Relaxed structures: I41/amd HfSiO4(101) on P-43m Cu3VSe4(110)

3 cells of HfSiO4(101) on 2 of Cu3VSe4(110), with [1-1-1] along [001]; the film is strained by +2.2% and −2.3% in the plane and −0.2% along its normal. The learned potential PET-MAD placed the film on the substrate, for up to three pairs of terminations. DFT then relaxed up to 6 Å on each side of the interface, with the rest of the substrate held and the rest of the film rigid, and the same atoms of each slab alone.

The interface (36 Cu, 30 Hf, 120 O, 48 Se, 30 Si and 12 V atoms), relaxed in r2SCAN+rVV10:
276
Lattice="5.5464 0 0 0 15.6877 0 0 0 60.48" pbc="T T F"
Se 4.11 0.018 7.458
Se 4.11 7.862 7.458
Cu 3.091 2.006 7.919
Cu 3.091 9.85 7.919
Se 1.463 5.954 9.316
Se 1.463 13.798 9.316
Cu 5.542 0.001 9.366
Se 1.378 1.976 9.441
V 2.76 7.822 9.393
Cu 5.542 7.845 9.366
Se 1.378 9.82 9.441
V 2.76 15.666 9.393
Cu 2.732 5.874 11.33
Se 4.127 7.818 11.301
Cu 2.732 13.717 11.33
Se 4.127 15.662 11.301
Cu 2.793 1.952 11.361
Se 4.128 3.928 11.396
Cu 2.793 9.796 11.361
Se 4.128 11.772 11.396
Se 1.415 2.002 13.312
Cu 0 3.922 13.312
V 2.773 3.922 13.312
Se 1.415 5.842 13.312
Se 1.415 9.845 13.312
Cu 0 11.766 13.312
V 2.773 11.766 13.312
Se 1.415 13.686 13.312
Se 4.131 3.922 15.232
Se 4.131 11.766 15.232
Se 4.131 0 15.314
Cu 2.773 1.961 15.273
Cu 2.773 5.883 15.273
Se 4.131 7.844 15.314
Cu 2.773 9.805 15.273
Cu 2.773 13.727 15.273
Cu 0 0 17.234
V 2.773 0 17.234
Se 1.415 1.92 17.234
Se 1.415 5.923 17.234
Cu 0 7.844 17.234
V 2.773 7.844 17.234
Se 1.415 9.764 17.234
Se 1.415 13.767 17.234
Se 4.131 0 19.154
Cu 2.773 1.961 19.195
Se 4.131 3.922 19.236
Cu 2.773 5.883 19.195
Se 4.131 7.844 19.154
Cu 2.773 9.805 19.195
Se 4.131 11.766 19.236
Cu 2.773 13.727 19.195
Se 1.415 2.002 21.156
Cu 0 3.922 21.156
V 2.773 3.922 21.156
Se 1.415 5.842 21.156
Se 1.415 9.845 21.156
Cu 0 11.766 21.156
V 2.773 11.766 21.156
Se 1.415 13.686 21.156
Cu 2.773 1.961 23.117
Se 4.131 3.922 23.076
Cu 2.773 5.883 23.117
Cu 2.773 9.805 23.117
Se 4.131 11.766 23.076
Cu 2.773 13.727 23.117
Se 4.131 0 23.157
Se 4.131 7.844 23.157
Cu 0 0 25.078
V 2.773 0 25.078
Se 1.415 1.92 25.078
Se 1.415 5.923 25.078
Cu 0 7.844 25.078
V 2.773 7.844 25.078
Se 1.415 9.764 25.078
Se 1.415 13.767 25.078
Cu 3.011 2.065 26.789
Se 4.17 0.001 26.974
Se 4.323 4.045 27.02
Se 4.103 7.878 27.016
Se 3.993 11.819 26.964
Cu 2.808 5.877 27.092
Cu 2.686 9.811 27.114
Cu 2.708 13.828 27.058
Se 1.617 1.861 28.681
Cu 5.523 11.856 28.759
Cu 0.328 3.832 28.89
V 2.663 11.92 28.908
V 3.046 3.576 28.953
Se 1.304 13.858 28.999
Se 1.412 9.995 29.148
Se 1.868 5.559 29.693
Se 4.525 2.64 30.431
Se 4.103 12.067 30.643
Cu 2.268 13.651 31.186
Cu 3.238 4.345 31.377
O 4.809 7.06 32.445
Hf 4.324 0.468 32.516
Hf 0.672 5.726 32.478
O 3.378 9.127 32.499
Hf 2.493 10.861 32.517
O 1.13 12.378 32.521
O 5.22 14.402 32.544
O 2.812 1.727 32.588
O 1.522 3.894 32.555
O 2.646 14.815 32.794
O 4.469 4.512 32.89
O 0.787 9.746 32.861
O 2.218 6.77 33.245
Si 3.579 7.734 33.235
O 0.25 1.596 33.333
Si 1.635 2.486 33.33
Si 5.4 12.985 33.307
O 4.049 12.016 33.436
Si 0.862 9.772 34.446
Si 2.673 14.951 34.403
Si 4.572 4.556 34.486
O 3.999 0.24 34.557
O 0.379 5.489 34.571
O 2.212 10.708 34.615
O 1.808 2.619 34.949
O 3.718 7.816 34.883
O 0.035 13.097 34.936
O 0.952 8.357 35.243
O 1.379 15.533 35.186
O 4.637 3.144 35.276
O 3.266 5.086 35.272
O 5.125 10.298 35.29
O 2.79 13.602 35.282
Hf 0.018 1.328 35.615
Hf 1.903 6.587 35.602
Hf 3.746 11.796 35.603
Hf 2.878 3.352 36.648
Hf 4.739 8.582 36.628
Hf 1.042 13.801 36.642
O 3.805 1.539 36.98
O 1.479 4.815 36.99
O 0.122 6.77 36.979
O 3.329 10.035 36.997
O 1.972 12.003 36.996
O 5.181 15.285 36.984
O 1.062 2.058 37.258
O 2.921 7.293 37.252
O 4.773 12.531 37.257
Si 3.87 0.128 37.781
O 4.374 4.444 37.759
Si 0.172 5.357 37.781
O 0.677 9.674 37.759
Si 2.021 10.586 37.781
O 2.525 14.903 37.759
Si 1.225 2.185 38.862
O 2.572 3.094 38.882
Si 3.074 7.414 38.862
O 4.421 8.323 38.882
Si 4.923 12.643 38.862
O 0.723 13.552 38.882
O 4.04 0.246 39.383
O 0.343 5.476 39.383
O 2.191 10.705 39.383
O 1.306 0.797 39.693
O 5.463 2.716 39.661
O 3.155 6.026 39.693
O 1.765 7.945 39.661
O 5.004 11.256 39.693
O 3.614 13.174 39.661
Hf 4.054 4.186 39.984
Hf 0.356 9.415 39.984
Hf 2.205 14.644 39.984
Hf 5.087 0.987 41.062
Hf 1.39 6.216 41.062
Hf 3.239 11.446 41.062
O 3.683 2.46 41.386
O 2.289 4.376 41.351
O 5.532 7.689 41.386
O 4.138 9.605 41.351
O 1.834 12.919 41.386
O 0.44 14.835 41.351
O 5.1 4.931 41.662
O 1.403 10.161 41.662
O 3.251 15.39 41.662
O 1.027 2.078 42.162
Si 2.372 2.99 42.184
O 2.876 7.307 42.162
Si 4.22 8.219 42.184
O 4.725 12.536 42.162
Si 0.523 13.448 42.184
O 4.771 0.727 43.285
Si 5.273 5.047 43.265
O 1.073 5.956 43.285
Si 1.575 10.276 43.265
O 2.922 11.185 43.285
Si 3.424 15.506 43.265
O 2.542 3.109 43.786
O 4.391 8.338 43.786
O 0.693 13.567 43.786
O 2.115 0.349 44.064
O 5.354 3.659 44.096
O 3.964 5.578 44.064
O 1.657 8.889 44.096
O 0.267 10.807 44.064
O 3.506 14.118 44.096
Hf 0.707 1.819 44.387
Hf 2.555 7.048 44.387
Hf 4.404 12.278 44.387
Hf 3.589 3.85 45.465
Hf 5.438 9.079 45.465
Hf 1.74 14.308 45.465
O 0.336 0.093 45.79
O 4.488 2.009 45.754
O 2.184 5.322 45.79
O 0.791 7.239 45.754
O 4.033 10.552 45.79
O 2.639 12.468 45.754
O 1.753 2.564 46.066
O 3.602 7.794 46.066
O 5.451 13.023 46.066
Si 4.571 0.623 46.587
O 5.075 4.94 46.566
Si 0.873 5.852 46.587
O 1.377 10.169 46.566
Si 2.722 11.082 46.587
O 3.226 15.398 46.566
Si 1.926 2.68 47.668
O 3.273 3.589 47.689
Si 3.775 7.909 47.668
O 5.122 8.818 47.689
Si 0.077 13.139 47.668
O 1.424 14.048 47.689
O 4.741 0.742 48.189
O 1.043 5.971 48.189
O 2.892 11.2 48.189
O 1.983 1.264 48.452
O 0.617 3.219 48.45
O 3.832 6.493 48.452
O 2.466 8.448 48.45
O 0.134 11.723 48.452
O 4.314 13.678 48.45
Hf 4.776 4.698 48.819
Hf 1.078 9.927 48.819
Hf 2.927 15.156 48.819
Hf 0.191 1.452 49.847
Hf 2.04 6.681 49.847
Hf 3.889 11.91 49.847
O 4.405 2.969 50.165
O 3.018 4.91 50.156
O 0.708 8.198 50.165
O 4.867 10.139 50.156
O 2.556 13.427 50.165
O 1.17 15.369 50.156
O 3.952 0.196 50.586
O 0.255 5.425 50.586
O 2.103 10.654 50.586
O 1.77 2.562 50.803
O 3.619 7.791 50.803
O 5.468 13.021 50.803
Si 3.126 3.525 50.975
Si 4.975 8.754 50.975
Si 1.277 13.983 50.975
O 5.473 1.26 52.175
O 1.775 6.489 52.175
O 3.624 11.718 52.175
Si 4.107 0.299 52.255
Si 0.409 5.528 52.255
Si 2.258 10.758 52.255
O 3.193 3.576 52.546
O 5.042 8.806 52.546
O 1.345 14.035 52.546
Hf 1.519 2.39 52.811
Hf 3.368 7.619 52.811
Hf 5.217 12.848 52.811
O 2.88 0.98 53.033
O 0.639 4.14 53.024
O 4.729 6.209 53.033
O 2.488 9.369 53.024
O 1.031 11.438 53.033
O 4.337 14.598 53.024

The strained slab of I41/amd HfSiO4(101) alone (30 Hf, 120 O and 30 Si atoms), relaxed in r2SCAN+rVV10:
180
Lattice="5.5464 0 0 0 15.6877 0 0 0 34.56" pbc="T T F"
O 2.921 1.837 6.962
O 1.465 3.908 6.967
O 4.769 7.067 6.962
O 3.314 9.138 6.967
O 1.072 12.296 6.962
O 5.163 14.367 6.967
Hf 4.29 0.434 7.188
Hf 0.592 5.664 7.188
Hf 2.441 10.893 7.188
O 4.466 4.476 7.465
O 0.768 9.706 7.465
O 2.617 14.935 7.464
Si 1.697 2.522 7.748
Si 3.546 7.752 7.749
Si 5.395 12.981 7.748
O 0.333 1.562 7.833
O 2.182 6.791 7.834
O 4.03 12.021 7.833
Si 4.534 4.53 9.037
Si 0.836 9.759 9.037
Si 2.685 14.989 9.036
O 4.042 0.264 9.198
O 0.344 5.493 9.198
O 2.193 10.723 9.198
O 1.864 2.636 9.41
O 3.712 7.865 9.41
O 0.015 13.094 9.41
O 3.257 5.09 9.848
O 5.106 10.32 9.848
O 1.409 15.549 9.848
O 4.646 3.146 9.856
O 0.949 8.375 9.856
O 2.797 13.604 9.856
Hf 0.064 1.368 10.164
Hf 1.913 6.597 10.164
Hf 3.762 11.827 10.164
Hf 2.88 3.356 11.19
Hf 4.729 8.585 11.19
Hf 1.032 13.814 11.19
O 3.823 1.557 11.549
O 0.125 6.787 11.55
O 1.974 12.016 11.55
O 1.487 4.83 11.555
O 3.335 10.059 11.555
O 5.184 15.288 11.555
O 1.083 2.084 11.806
O 2.932 7.313 11.806
O 4.78 12.542 11.806
Si 3.872 0.14 12.337
O 4.376 4.457 12.316
Si 0.174 5.369 12.337
O 0.678 9.686 12.316
Si 2.023 10.598 12.337
O 2.527 14.915 12.316
Si 1.227 2.197 13.419
O 2.574 3.106 13.439
Si 3.076 7.426 13.419
O 4.423 8.335 13.439
Si 4.925 12.655 13.419
O 0.725 13.564 13.439
O 4.042 0.259 13.94
O 0.344 5.488 13.94
O 2.193 10.717 13.94
O 1.308 0.809 14.249
O 5.465 2.728 14.218
O 3.157 6.039 14.249
O 1.767 7.957 14.218
O 5.006 11.268 14.249
O 3.616 13.187 14.218
Hf 4.056 4.198 14.541
Hf 0.358 9.428 14.541
Hf 2.207 14.657 14.541
Hf 5.089 1 15.619
Hf 1.392 6.229 15.619
Hf 3.241 11.458 15.619
O 3.685 2.472 15.943
O 2.291 4.388 15.908
O 5.534 7.702 15.943
O 4.14 9.618 15.908
O 1.836 12.931 15.943
O 0.442 14.847 15.908
O 5.102 4.944 16.219
O 1.404 10.173 16.219
O 3.253 15.402 16.219
O 1.029 2.09 16.719
Si 2.373 3.002 16.741
O 2.878 7.319 16.719
Si 4.222 8.232 16.741
O 4.726 12.548 16.719
Si 0.525 13.461 16.741
O 4.773 0.739 17.842
Si 5.275 5.059 17.822
O 1.075 5.968 17.842
Si 1.577 10.289 17.822
O 2.924 11.197 17.842
Si 3.426 15.518 17.822
O 2.544 3.121 18.343
O 4.393 8.35 18.343
O 0.695 13.579 18.343
O 2.117 0.361 18.621
O 3.966 5.591 18.621
O 0.269 10.82 18.621
O 5.356 3.672 18.652
O 1.659 8.901 18.652
O 3.507 14.13 18.652
Hf 0.709 1.831 18.944
Hf 2.557 7.061 18.944
Hf 4.406 12.29 18.944
Hf 3.591 3.862 20.022
Hf 5.44 9.091 20.022
Hf 1.742 14.32 20.022
O 0.338 0.106 20.346
O 4.49 2.022 20.311
O 2.186 5.335 20.346
O 0.793 7.251 20.311
O 4.035 10.564 20.346
O 2.641 12.48 20.311
O 1.755 2.577 20.622
O 3.604 7.806 20.622
O 5.452 13.035 20.622
Si 4.573 0.635 21.144
O 5.077 4.952 21.122
Si 0.875 5.865 21.144
O 1.379 10.181 21.122
Si 2.724 11.094 21.144
O 3.228 15.411 21.122
Si 1.928 2.692 22.225
O 3.275 3.601 22.245
Si 3.776 7.922 22.225
O 5.123 8.831 22.245
Si 0.079 13.151 22.225
O 1.426 14.06 22.245
O 4.743 0.754 22.746
O 1.045 5.983 22.746
O 2.894 11.213 22.746
O 1.985 1.276 23.009
O 0.619 3.231 23.007
O 3.834 6.506 23.009
O 2.468 8.461 23.007
O 0.136 11.735 23.009
O 4.316 13.69 23.007
Hf 4.777 4.71 23.376
Hf 1.08 9.939 23.376
Hf 2.929 15.168 23.376
Hf 0.193 1.464 24.404
Hf 2.042 6.694 24.404
Hf 3.891 11.923 24.404
O 4.407 2.981 24.721
O 3.02 4.922 24.713
O 0.71 8.21 24.721
O 4.869 10.152 24.713
O 2.558 13.439 24.721
O 1.171 15.381 24.713
O 3.954 0.208 25.142
O 0.256 5.438 25.142
O 2.105 10.667 25.142
O 1.772 2.574 25.36
O 3.62 7.804 25.36
O 5.469 13.033 25.36
Si 3.128 3.537 25.532
Si 4.977 8.766 25.532
Si 1.279 13.995 25.532
O 5.474 1.272 26.732
O 1.777 6.502 26.732
O 3.626 11.731 26.732
Si 4.109 0.311 26.812
Si 0.411 5.541 26.812
Si 2.26 10.77 26.812
O 3.195 3.589 27.103
O 5.044 8.818 27.103
O 1.347 14.047 27.103
Hf 1.521 2.402 27.367
Hf 3.37 7.631 27.367
Hf 5.219 12.86 27.367
O 2.882 0.992 27.589
O 0.641 4.152 27.58
O 4.731 6.221 27.589
O 2.49 9.381 27.58
O 1.033 11.45 27.589
O 4.339 14.611 27.58
